Relaxed crystal structures

CuHg(SeO3)2 (P21/c), relaxed in r2SCAN:
{"group": "P2_1/c", "cell": {"a": 7.566, "b": 10.496, "c": 7.493, "beta": 94.72}, "sites": [["Cu", "4e", 0.1836, 0.0846, 0.4793], ["Hg", "4e", 0.2405, 0.0574, 0.011], ["Se", "4e", 0.0673, 0.7188, 0.7453], ["Se", "4e", 0.4485, 0.605, 0.1875], ["O", "4e", 0.0378, 0.6217, 0.9224], ["O", "4e", 0.0456, 0.6131, 0.5696], ["O", "4e", 0.1356, 0.2086, 0.2846], ["O", "4e", 0.2894, 0.0113, 0.7031], ["O", "4e", 0.367, 0.014, 0.3425], ["O", "4e", 0.4911, 0.6357, 0.4102]]}

CuHgFeS3 (C2), relaxed in r2SCAN:
{"group": "C2", "cell": {"a": 12.302, "b": 5.435, "c": 7.746, "beta": 108.54}, "sites": [["Cu", "2a", 0, -0.0059, 0], ["Cu", "2b", 0, 0, 0.5], ["Fe", "4c", 0.1674, 0.504, 0.3412], ["Hg", "4c", 0.1606, 0.5258, 0.8295], ["S", "4c", 0.1531, 0.2594, 0.0963], ["S", "4c", 0.166, 0.229, 0.566], ["S", "4c", 0.0196, 0.774, 0.2618]]}

Cu2HgO3 (C2/c), relaxed in r2SCAN:
{"group": "C2/c", "cell": {"a": 15.407, "b": 3.652, "c": 5.372, "beta": 105.34}, "sites": [["Hg", "4c", 0.25, 0.25, 0], ["Cu", "8f", 0.0715, 0.7408, 0.0389], ["O", "8f", 0.1425, 0.4371, 0.3168], ["O", "4e", 0, 0.9681, 0.25]]}

CuHgO(SO4) (C2/c), relaxed in r2SCAN:
{"group": "C2/c", "cell": {"a": 7.529, "b": 8.324, "c": 6.921, "beta": 110.25}, "sites": [["Cu", "4b", 0, 0.5, 0], ["Hg", "4e", 0, 0.8341, 0.25], ["S", "4e", 0, 0.1887, 0.25], ["O", "4e", 0, 0.5902, 0.25], ["O", "8f", 0.1385, 0.0822, 0.4013], ["O", "8f", 0.0999, 0.2916, 0.1445]]}

CuHg2NiO4 (P2/c), relaxed in r2SCAN:
{"group": "P2/c", "cell": {"a": 3.177, "b": 5.415, "c": 12.043, "beta": 93.82}, "sites": [["Cu", "2a", 0, 0, 0], ["Ni", "2b", 0.5, 0.5, 0], ["Hg", "2f", 0.5, 0.1745, 0.25], ["Hg", "2e", 0, 0.671, 0.25], ["O", "4g", 0.4612, 0.1748, 0.0839], ["O", "4g", 0.0217, 0.6679, 0.0834]]}

Cu2HgO3 (C2/c), relaxed in r2SCAN:
{"group": "C2/c", "cell": {"a": 8.692, "b": 7.599, "c": 6.876, "beta": 130.28}, "sites": [["Hg", "4a", 0, 0, 0], ["Cu", "4b", 0, 0.5, 0], ["Cu", "4d", 0.25, 0.25, 0.5], ["O", "4e", 0, 0.377, 0.25], ["O", "8f", 0.2565, 0.1309, 0.2609]]}
